Relaxed structures: amorphous P0.5Si0.5O1.64N0.41 on GaN

The learned potential PET-MAD made the insulator by melting and quenching. DFT then relaxed each cell, the stacks only partly.

A periodic stack with two interfaces, and hydrogen caps where the channel is cut (Ga120H18N138O72P20Si20), relaxed in r2SCAN:
388
Lattice="9.5674 5.5237 0 -9.5674 5.5237 0 0 0 48.5176" pbc="T T T"
Ga -4.796 2.776 0.018
Ga 0.024 5.534 0.022
Ga -6.324 5.576 0.018
Ga -4.769 8.288 0.033
Ga 1.627 2.813 0.056
Ga 6.389 5.484 0.079
Ga 1.613 8.302 0.098
Ga -3.133 5.531 0.171
Ga -1.592 8.271 0.206
N -3.165 1.848 0.539
N 0.025 1.804 0.527
N -7.945 4.65 0.572
N -4.758 4.611 0.64
N 4.733 4.619 0.605
N 3.204 1.867 0.681
N -1.535 4.575 0.701
N 1.615 4.665 0.652
N -3.187 7.395 0.735
N 0.021 7.386 0.685
N 3.206 7.376 0.697
N -1.531 10.126 0.686
Ga -3.183 1.85 2.568
Ga 0.001 1.831 2.55
Ga 3.191 1.845 2.616
Ga -7.975 4.618 2.576
Ga -4.786 4.601 2.611
Ga -1.578 4.592 2.624
Ga 1.601 4.619 2.6
Ga 4.764 4.605 2.585
Ga 0.007 7.361 2.637
Ga 3.193 7.358 2.622
Ga -1.577 10.133 2.632
Ga -3.196 7.372 2.661
N 0 0 3.237
N -4.784 2.762 3.237
N -1.595 2.762 3.237
N 1.595 2.762 3.237
N 4.784 2.762 3.237
N -6.378 5.524 3.237
N -3.189 5.524 3.237
N 0 5.524 3.237
N 3.189 5.524 3.237
N 6.378 5.524 3.237
N -1.595 8.286 3.237
N 1.595 8.286 3.237
Ga 0 0 5.194
Ga -4.784 2.762 5.194
Ga -1.595 2.762 5.194
Ga 1.595 2.762 5.194
Ga 4.784 2.762 5.194
Ga -6.378 5.524 5.194
Ga -3.189 5.524 5.194
Ga 0 5.524 5.194
Ga 3.189 5.524 5.194
Ga 6.378 5.524 5.194
Ga -1.595 8.286 5.194
Ga 1.595 8.286 5.194
N -3.189 1.841 5.835
N 0 1.841 5.835
N 3.189 1.841 5.835
N -7.973 4.603 5.835
N -4.784 4.603 5.835
N -1.595 4.603 5.835
N 1.595 4.603 5.835
N 4.784 4.603 5.835
N 7.973 4.603 5.835
N -3.189 7.365 5.835
N 0 7.365 5.835
N 3.189 7.365 5.835
Ga -3.189 1.841 7.792
Ga 0 1.841 7.792
Ga 3.189 1.841 7.792
Ga -7.973 4.603 7.792
Ga -4.784 4.603 7.792
Ga -1.595 4.603 7.792
Ga 1.595 4.603 7.792
Ga 4.784 4.603 7.792
Ga 7.973 4.603 7.792
Ga -3.189 7.365 7.792
Ga 0 7.365 7.792
Ga 3.189 7.365 7.792
N 0 0 8.432
N -4.784 2.762 8.432
N -1.595 2.762 8.432
N 1.595 2.762 8.432
N 4.784 2.762 8.432
N -6.378 5.524 8.432
N -3.189 5.524 8.432
N 0 5.524 8.432
N 3.189 5.524 8.432
N 6.378 5.524 8.432
N -1.595 8.286 8.432
N 1.595 8.286 8.432
Ga 0 0 10.389
Ga -4.784 2.762 10.389
Ga -1.595 2.762 10.389
Ga 1.595 2.762 10.389
Ga 4.784 2.762 10.389
Ga -6.378 5.524 10.389
Ga -3.189 5.524 10.389
Ga 0 5.524 10.389
Ga 3.189 5.524 10.389
Ga 6.378 5.524 10.389
Ga -1.595 8.286 10.389
Ga 1.595 8.286 10.389
N -3.189 1.841 11.029
N 0 1.841 11.029
N 3.189 1.841 11.029
N -7.973 4.603 11.029
N -4.784 4.603 11.029
N -1.595 4.603 11.029
N 1.595 4.603 11.029
N 4.784 4.603 11.029
N 7.973 4.603 11.029
N -3.189 7.365 11.029
N 0 7.365 11.029
N 3.189 7.365 11.029
H -3.189 1.841 12.049
H 0 1.841 12.049
H 3.189 1.841 12.049
H -7.973 4.603 12.049
H -1.595 4.603 12.049
H 4.784 4.603 12.049
H -3.189 7.365 12.049
H 0 7.365 12.049
H 3.189 7.365 12.049
H -3.189 1.841 16.009
H 0 1.841 16.009
H 3.189 1.841 16.009
H -7.973 4.603 16.009
H -1.595 4.603 16.009
H 4.784 4.603 16.009
H -3.189 7.365 16.009
H 0 7.365 16.009
H 3.189 7.365 16.009
N -3.189 1.841 17.029
N 0 1.841 17.029
N 3.189 1.841 17.029
N -7.973 4.603 17.029
N -4.784 4.603 17.029
N -1.595 4.603 17.029
N 1.595 4.603 17.029
N 4.784 4.603 17.029
N 7.973 4.603 17.029
N -3.189 7.365 17.029
N 0 7.365 17.029
N 3.189 7.365 17.029
Ga 0 0 17.669
Ga -4.784 2.762 17.669
Ga -1.595 2.762 17.669
Ga 1.595 2.762 17.669
Ga 4.784 2.762 17.669
Ga -6.378 5.524 17.669
Ga -3.189 5.524 17.669
Ga 0 5.524 17.669
Ga 3.189 5.524 17.669
Ga 6.378 5.524 17.669
Ga -1.595 8.286 17.669
Ga 1.595 8.286 17.669
N 0 0 19.626
N -4.784 2.762 19.626
N -1.595 2.762 19.626
N 1.595 2.762 19.626
N 4.784 2.762 19.626
N -6.378 5.524 19.626
N -3.189 5.524 19.626
N 0 5.524 19.626
N 3.189 5.524 19.626
N 6.378 5.524 19.626
N -1.595 8.286 19.626
N 1.595 8.286 19.626
Ga -3.189 1.841 20.266
Ga 0 1.841 20.266
Ga 3.189 1.841 20.266
Ga -7.973 4.603 20.266
Ga -4.784 4.603 20.266
Ga -1.595 4.603 20.266
Ga 1.595 4.603 20.266
Ga 4.784 4.603 20.266
Ga 7.973 4.603 20.266
Ga -3.189 7.365 20.266
Ga 0 7.365 20.266
Ga 3.189 7.365 20.266
N -3.189 1.841 22.223
N 0 1.841 22.223
N 3.189 1.841 22.223
N -7.973 4.603 22.223
N -4.784 4.603 22.223
N -1.595 4.603 22.223
N 1.595 4.603 22.223
N 4.784 4.603 22.223
N 7.973 4.603 22.223
N -3.189 7.365 22.223
N 0 7.365 22.223
N 3.189 7.365 22.223
Ga 0 0 22.863
Ga -4.784 2.762 22.863
Ga -1.595 2.762 22.863
Ga 1.595 2.762 22.863
Ga 4.784 2.762 22.863
Ga -6.378 5.524 22.863
Ga -3.189 5.524 22.863
Ga 0 5.524 22.863
Ga 3.189 5.524 22.863
Ga 6.378 5.524 22.863
Ga -1.595 8.286 22.863
Ga 1.595 8.286 22.863
N 0 0 24.82
N -4.784 2.762 24.82
N -1.595 2.762 24.82
N 1.595 2.762 24.82
N 4.784 2.762 24.82
N -6.378 5.524 24.82
N -3.189 5.524 24.82
N 0 5.524 24.82
N 3.189 5.524 24.82
N 6.378 5.524 24.82
N -1.595 8.286 24.82
N 1.595 8.286 24.82
Ga -1.59 4.589 25.389
Ga 4.779 4.604 25.427
Ga -3.196 7.383 25.404
Ga -3.193 1.847 25.46
Ga 0.002 1.83 25.479
Ga 3.172 1.835 25.503
Ga -4.803 4.579 25.452
Ga 1.61 4.595 25.463
Ga -0.004 7.379 25.458
Ga 3.18 7.372 25.506
Ga -1.578 10.121 25.487
Ga 1.585 10.131 25.499
N -1.621 4.578 27.326
N 4.76 4.598 27.342
N -3.271 7.348 27.336
N -0.025 1.844 27.406
N -4.78 4.522 27.447
N 1.621 4.603 27.427
N -0.046 7.366 27.41
N 6.361 7.354 27.419
N -1.592 10.061 27.44
N 1.599 10.118 27.434
N 3.125 1.814 27.515
N 3.153 7.375 27.502
Ga -3.202 5.511 27.718
Ga -0.014 5.526 27.891
Ga 6.396 5.474 27.92
Ga -1.613 2.731 28.003
Ga 4.726 2.787 28.009
Ga 1.514 2.762 28.113
Ga -6.393 5.46 28.113
Ga 3.208 5.513 28.06
Ga -1.666 8.231 28.077
Ga 1.525 8.311 28.1
Ga 4.778 8.211 28.184
Ga 0 11.039 28.313
O -0.297 5.26 29.676
O 4.798 2.917 29.834
O -6.034 4.952 29.842
O 6.229 5.475 29.758
O -2.147 7.763 29.79
O -1.469 3.027 29.86
O 1.053 3.138 29.937
O 3.651 5.537 29.902
O 1.118 8.477 29.877
O 4.967 7.638 30.05
P -0.252 3.857 30.3
P 4.987 6.13 30.378
Si -3.535 7.782 30.602
O -4.068 6.281 31.023
Si -5.523 5.604 31.2
Si 0.929 8.088 31.385
O 0.919 6.501 31.642
O -0.392 4.174 31.819
N -6.833 6.59 31.791
O 5.182 5.78 31.901
N -3.153 8.636 32.12
O -0.484 8.711 32.08
O -1.646 6.526 32.186
O 2.105 8.67 32.35
O -5.433 4.503 32.462
Si -0.195 5.664 32.47
P -1.742 7.997 32.67
Si 5.554 4.504 32.88
N -7.656 5.645 32.889
P 2.269 1.712 33.222
P -6.788 4.247 33.215
O 1.273 2.759 33.303
O 4.169 4.113 33.6
O 6.663 4.827 34.029
N 0.027 5.79 34.078
O -6.131 7.32 34.251
N -1.658 7.976 34.323
N -6.719 3.896 34.715
Si 3.899 3.216 34.984
P -0.392 6.949 34.973
O 0.762 8.055 35.226
Si -2.686 9.186 35.156
O 3.014 6.847 35.487
P 2.378 8.154 35.54
O -4.141 8.629 35.569
O 2.748 3.947 35.879
O 0.743 2.427 36.346
O -0.893 6.439 36.334
O -1.831 9.678 36.391
O -5.772 6.91 36.722
P 1.531 3.535 36.87
O 2.475 8.724 37.124
O 0.718 4.803 37.285
Si 0.109 6.371 37.738
O 0.027 8.103 37.663
Si -1.007 9.319 37.705
O 6.115 6.726 38.035
O -0.064 10.609 38.02
P -6.299 7.157 38.062
N 2.37 3.008 38.248
O 1.716 6.608 38.34
P 2.473 7.913 38.483
O -3.689 5.695 38.577
O -7.145 5.918 38.57
N 4.285 4.941 38.73
P 5.031 6.271 38.894
O 3.886 7.608 38.943
O -2.004 8.849 38.904
Si -8.377 5.039 38.999
O -0.845 6.277 39.093
Si 3.513 3.688 39.412
N -5.308 7.548 39.368
N 1.756 8.996 39.545
P -4.16 6.362 39.79
Si -1.563 7.563 39.8
O 5.393 6.405 40.452
N -8.99 5.207 40.641
O -2.943 7.119 40.57
N -1.446 1.495 40.776
N 2.642 3.887 40.878
N -4.831 5.366 40.902
O -0.449 8.247 40.884
P 0.89 9.052 41.018
O 1.763 6.46 41.068
P 1.706 5.016 41.245
P -0.073 1.056 41.271
Si 6.548 7.058 41.328
O -3.657 3.038 41.711
P -4.361 4.408 41.989
O 0.434 4.575 42.059
N 0.848 1.839 42.214
N 1.531 8.834 42.382
O 6.608 6.049 42.638
O -3.177 5.118 42.837
Si 0.397 3.237 43.043
O -5.497 4.075 43.039
Si 2.574 9.133 43.586
O -1.017 3.097 43.834
O 9.082 5.55 43.841
Si 7.39 5.675 43.959
O 1.435 3.661 44.214
P -3.18 5.337 44.385
O 7.161 4.188 44.565
O -7.794 4.716 44.606
O -1.799 6.06 44.639
O 2.973 7.886 44.633
N -4.401 6.147 44.773
O 3.32 2.122 44.927
O -3.151 3.895 44.965
O 7.074 6.838 45.03
P -9.076 5.456 45.071
Si -1.918 2.824 45.169
O 0.896 1.369 45.42
Si 1.894 2.699 45.398
P -5.279 6.836 45.846
Si -1.88 9.627 46.105
Si -1.502 6.401 46.24
P 3.089 7.631 46.182
N -0.331 10.437 46.353
O -1.295 2.991 46.617
O 3.145 6.139 46.561
O -1.603 8.06 46.605
O -6.126 5.857 46.695
O -0.09 5.883 46.732
O -4.595 7.87 46.747
O 4.375 8.318 46.689
O 1.932 3.295 46.847
O 1.832 8.292 46.769
O 6.527 4.763 46.946
O -2.756 5.724 46.939
Ga -1.547 2.794 48.433
Ga 3.171 5.581 48.437
Ga 0.005 10.996 48.368

A periodic stack with two interfaces, and hydrogen caps where the channel is cut (Ga120H18N138O72P20Si20), relaxed in r2SCAN:
388
Lattice="9.5674 5.5237 0 -9.5674 5.5237 0 0 0 48.2975" pbc="T T T"
Ga -1.595 8.305 0.048
Ga 0.009 11.028 0.024
Ga -4.756 2.76 0.061
Ga -1.621 2.765 0.107
Ga -0.002 5.549 0.149
Ga 1.582 8.296 0.126
N 3.191 1.856 0.425
N -3.218 7.365 0.548
N 0.012 1.847 0.587
N 4.764 4.549 0.608
N 7.963 4.624 0.627
N 3.194 7.356 0.589
N -4.806 4.628 0.655
N -1.595 4.628 0.693
N 1.61 4.613 0.699
N -0.002 7.393 0.737
N 6.373 7.357 0.727
N 1.587 10.121 0.722
Ga 3.199 1.851 2.511
Ga -3.204 7.367 2.55
Ga 0.005 1.843 2.581
Ga -7.973 4.606 2.635
Ga -4.787 4.609 2.593
Ga -1.6 4.609 2.623
Ga 1.602 4.603 2.618
Ga 4.782 4.587 2.556
Ga 7.967 4.611 2.582
Ga -0.003 7.372 2.649
Ga 3.194 7.359 2.591
Ga 6.376 7.356 2.627
N 0 0 3.237
N -4.784 2.762 3.237
N -1.595 2.762 3.237
N 1.595 2.762 3.237
N 4.784 2.762 3.237
N -6.378 5.524 3.237
N -3.189 5.524 3.237
N 0 5.524 3.237
N 3.189 5.524 3.237
N 6.378 5.524 3.237
N -1.595 8.286 3.237
N 1.595 8.286 3.237
Ga 0 0 5.194
Ga -4.784 2.762 5.194
Ga -1.595 2.762 5.194
Ga 1.595 2.762 5.194
Ga 4.784 2.762 5.194
Ga -6.378 5.524 5.194
Ga -3.189 5.524 5.194
Ga 0 5.524 5.194
Ga 3.189 5.524 5.194
Ga 6.378 5.524 5.194
Ga -1.595 8.286 5.194
Ga 1.595 8.286 5.194
N -3.189 1.841 5.835
N 0 1.841 5.835
N 3.189 1.841 5.835
N -7.973 4.603 5.835
N -4.784 4.603 5.835
N -1.595 4.603 5.835
N 1.595 4.603 5.835
N 4.784 4.603 5.835
N 7.973 4.603 5.835
N -3.189 7.365 5.835
N 0 7.365 5.835
N 3.189 7.365 5.835
Ga -3.189 1.841 7.792
Ga 0 1.841 7.792
Ga 3.189 1.841 7.792
Ga -7.973 4.603 7.792
Ga -4.784 4.603 7.792
Ga -1.595 4.603 7.792
Ga 1.595 4.603 7.792
Ga 4.784 4.603 7.792
Ga 7.973 4.603 7.792
Ga -3.189 7.365 7.792
Ga 0 7.365 7.792
Ga 3.189 7.365 7.792
N 0 0 8.432
N -4.784 2.762 8.432
N -1.595 2.762 8.432
N 1.595 2.762 8.432
N 4.784 2.762 8.432
N -6.378 5.524 8.432
N -3.189 5.524 8.432
N 0 5.524 8.432
N 3.189 5.524 8.432
N 6.378 5.524 8.432
N -1.595 8.286 8.432
N 1.595 8.286 8.432
Ga 0 0 10.389
Ga -4.784 2.762 10.389
Ga -1.595 2.762 10.389
Ga 1.595 2.762 10.389
Ga 4.784 2.762 10.389
Ga -6.378 5.524 10.389
Ga -3.189 5.524 10.389
Ga 0 5.524 10.389
Ga 3.189 5.524 10.389
Ga 6.378 5.524 10.389
Ga -1.595 8.286 10.389
Ga 1.595 8.286 10.389
N -3.189 1.841 11.029
N 0 1.841 11.029
N 3.189 1.841 11.029
N -7.973 4.603 11.029
N -4.784 4.603 11.029
N -1.595 4.603 11.029
N 1.595 4.603 11.029
N 4.784 4.603 11.029
N 7.973 4.603 11.029
N -3.189 7.365 11.029
N 0 7.365 11.029
N 3.189 7.365 11.029
H -3.189 1.841 12.049
H 0 1.841 12.049
H 3.189 1.841 12.049
H -7.973 4.603 12.049
H -1.595 4.603 12.049
H 4.784 4.603 12.049
H -3.189 7.365 12.049
H 0 7.365 12.049
H 3.189 7.365 12.049
H -3.189 1.841 16.009
H 0 1.841 16.009
H 3.189 1.841 16.009
H -7.973 4.603 16.009
H -1.595 4.603 16.009
H 4.784 4.603 16.009
H -3.189 7.365 16.009
H 0 7.365 16.009
H 3.189 7.365 16.009
N -3.189 1.841 17.029
N 0 1.841 17.029
N 3.189 1.841 17.029
N -7.973 4.603 17.029
N -4.784 4.603 17.029
N -1.595 4.603 17.029
N 1.595 4.603 17.029
N 4.784 4.603 17.029
N 7.973 4.603 17.029
N -3.189 7.365 17.029
N 0 7.365 17.029
N 3.189 7.365 17.029
Ga 0 0 17.669
Ga -4.784 2.762 17.669
Ga -1.595 2.762 17.669
Ga 1.595 2.762 17.669
Ga 4.784 2.762 17.669
Ga -6.378 5.524 17.669
Ga -3.189 5.524 17.669
Ga 0 5.524 17.669
Ga 3.189 5.524 17.669
Ga 6.378 5.524 17.669
Ga -1.595 8.286 17.669
Ga 1.595 8.286 17.669
N 0 0 19.626
N -4.784 2.762 19.626
N -1.595 2.762 19.626
N 1.595 2.762 19.626
N 4.784 2.762 19.626
N -6.378 5.524 19.626
N -3.189 5.524 19.626
N 0 5.524 19.626
N 3.189 5.524 19.626
N 6.378 5.524 19.626
N -1.595 8.286 19.626
N 1.595 8.286 19.626
Ga -3.189 1.841 20.266
Ga 0 1.841 20.266
Ga 3.189 1.841 20.266
Ga -7.973 4.603 20.266
Ga -4.784 4.603 20.266
Ga -1.595 4.603 20.266
Ga 1.595 4.603 20.266
Ga 4.784 4.603 20.266
Ga 7.973 4.603 20.266
Ga -3.189 7.365 20.266
Ga 0 7.365 20.266
Ga 3.189 7.365 20.266
N -3.189 1.841 22.223
N 0 1.841 22.223
N 3.189 1.841 22.223
N -7.973 4.603 22.223
N -4.784 4.603 22.223
N -1.595 4.603 22.223
N 1.595 4.603 22.223
N 4.784 4.603 22.223
N 7.973 4.603 22.223
N -3.189 7.365 22.223
N 0 7.365 22.223
N 3.189 7.365 22.223
Ga 0 0 22.863
Ga -4.784 2.762 22.863
Ga -1.595 2.762 22.863
Ga 1.595 2.762 22.863
Ga 4.784 2.762 22.863
Ga -6.378 5.524 22.863
Ga -3.189 5.524 22.863
Ga 0 5.524 22.863
Ga 3.189 5.524 22.863
Ga 6.378 5.524 22.863
Ga -1.595 8.286 22.863
Ga 1.595 8.286 22.863
N 0 0 24.82
N -4.784 2.762 24.82
N -1.595 2.762 24.82
N 1.595 2.762 24.82
N 4.784 2.762 24.82
N -6.378 5.524 24.82
N -3.189 5.524 24.82
N 0 5.524 24.82
N 3.189 5.524 24.82
N 6.378 5.524 24.82
N -1.595 8.286 24.82
N 1.595 8.286 24.82
Ga -1.584 4.601 25.443
Ga 1.591 4.591 25.442
Ga 4.793 4.604 25.426
Ga 0.005 1.846 25.48
Ga 3.188 1.85 25.476
Ga -7.962 4.605 25.483
Ga -4.791 4.608 25.496
Ga 7.961 4.595 25.461
Ga -3.184 7.35 25.498
Ga 0.009 7.362 25.501
Ga 3.194 7.381 25.461
Ga 6.361 7.373 25.492
N 4.81 4.609 27.344
N 0.015 1.847 27.425
N 3.213 1.891 27.438
N -7.941 4.628 27.443
N -1.526 4.588 27.362
N 1.619 4.567 27.363
N 3.192 7.396 27.388
N -1.647 10.094 27.395
N -4.817 4.644 27.46
N -3.174 7.294 27.479
N 0.04 7.344 27.485
N 6.305 7.399 27.456
Ga 3.198 5.533 27.884
Ga 4.829 2.795 28
Ga 6.352 5.535 28.038
Ga 9.525 5.509 27.999
Ga -1.637 2.772 28.063
Ga 1.609 2.77 28.116
Ga -3.131 5.399 28.079
Ga 0.056 5.467 28.053
Ga -6.384 5.599 28.1
Ga -1.569 8.258 28.121
Ga 1.622 8.304 28.104
Ga -4.866 2.812 28.185
O -1.48 1.674 29.615
O -2.832 4.235 29.577
O -0.145 10.248 29.635
O 3.241 5.444 29.658
O 5.029 3.17 29.842
O 0.182 4.82 29.804
O -1.643 7.742 29.866
O 1.9 8.142 29.922
N 6.282 5.452 30.034
O -6.469 6.134 29.981
N 1.611 2.678 30.083
N -5.149 3.156 30.098
P 7.255 6.604 30.73
Si -3.679 3.663 30.833
P 5.577 4.18 30.829
P 2.182 1.385 30.92
P 0.718 3.884 30.901
P 3.023 8.415 30.964
Si 3.123 5.511 31.213
Si -0.118 10.462 31.197
O -3.07 2.203 31.45
Si -1.625 8.066 31.422
O -8.48 5.979 31.494
O 1.796 4.725 31.73
O 8.153 5.877 31.742
O -0.265 3.29 31.804
O 4.474 4.708 31.787
O 3.181 7.025 31.76
O -2.989 8.999 31.765
O -6.798 3.948 31.947
O -0.389 9.029 31.897
O -3.539 4.68 32.082
O 2.846 1.901 32.243
O -1.734 6.701 32.254
Si -2.553 5.545 33.043
O -1.481 4.628 33.846
Si 2.464 1.845 33.892
O 1.031 1.111 34.04
N -3.475 6.358 34.245
O -6.064 6.26 34.525
N 2.667 3.26 34.693
O 0.098 9.723 34.841
O 0.828 5.005 35.089
Si 0.276 0.244 35.161
P -4.729 5.866 35.158
Si -0.768 4.676 35.299
O -1.22 0.844 35.368
N -4.809 4.285 35.385
P 2.229 4.466 35.513
Si -2.634 6.967 35.704
N -1.95 8.426 35.659
N 3.377 5.575 35.886
P -0.414 8.624 35.914
O 0.564 7.53 35.974
O -0.81 3.267 36.093
O -1.651 5.714 36.17
Si -1.748 1.972 36.388
N -3.361 2.336 36.48
O -8.344 5.814 36.519
N -4.214 6.688 36.505
P -4.009 3.704 36.584
O 1.933 4.318 37.279
O -0.34 9.448 37.338
P 3.053 5.435 37.42
Si 0.921 10.348 37.789
O -1.333 1.27 37.855
O -4.005 4.522 37.857
O 2.472 6.804 38.02
O 2.194 9.271 38.025
Si -4.319 6.377 38.23
O 4.074 4.97 38.522
O -5.03 7.886 38.593
P -0.142 1.531 38.797
P 2.609 8.082 38.917
O -2.861 6.483 38.994
N -0.053 2.999 39.133
N -8.859 5.814 39.141
O -5.402 5.641 39.423
Si 4.004 3.572 39.468
N 4.025 8.229 39.612
O 0.775 5.529 39.829
O 2.484 3.54 39.972
Si 0.928 3.912 40.112
N 1.715 8.031 40.337
Si -2.387 6.231 40.516
Si 0.538 6.821 40.758
O -1.06 7.184 40.816
O 4.829 3.583 40.914
O -1.93 4.74 40.891
P -5.35 5.771 40.938
P 3.386 8.36 41.077
N -3.904 6.477 41.432
O -5.914 4.446 41.53
O 0.394 3.681 41.629
O -6.197 6.917 41.599
Si -1.196 3.803 42.02
Si -4.843 7.879 41.976
O 0.991 6.362 42.305
O 3.645 7.579 42.269
N -1.986 2.44 42.354
O -0.92 5.006 43.32
O 4.658 2.803 43.532
P 0.299 5.869 43.567
Si -2.688 1.966 43.717
O 5.568 6.437 43.995
O 1.377 5.038 44.397
O -0.013 7.155 44.357
O 1.444 9.928 44.381
O -3.125 3.389 44.541
O 6.499 4.111 44.486
O -2.923 7.122 44.455
O 7.733 6.371 44.694
P -3.82 8.233 44.747
P 6.395 5.598 45.078
P 1.489 10.071 45.824
P 1.476 4.879 46.003
Si -0.038 7.411 45.979
P -3.194 3.614 46.054
O -4.594 8.269 46.09
O 1.272 3.42 46.407
O 2.862 5.366 46.416
O -6.747 4.949 46.498
O -3.2 5.101 46.455
N 5.919 5.588 46.515
O -1.344 8.081 46.55
O 1.257 8.436 46.461
O 0.33 10.83 46.511
O -4.483 2.947 46.556
O -1.913 2.957 46.611
N 0.308 5.841 46.577
Ga 4.828 2.79 48.024
Ga 1.562 2.825 48.238
Ga 6.356 5.546 48.241
Ga -6.413 5.472 48.266
Ga -3.193 5.506 48.282
Ga 3.218 5.503 48.28
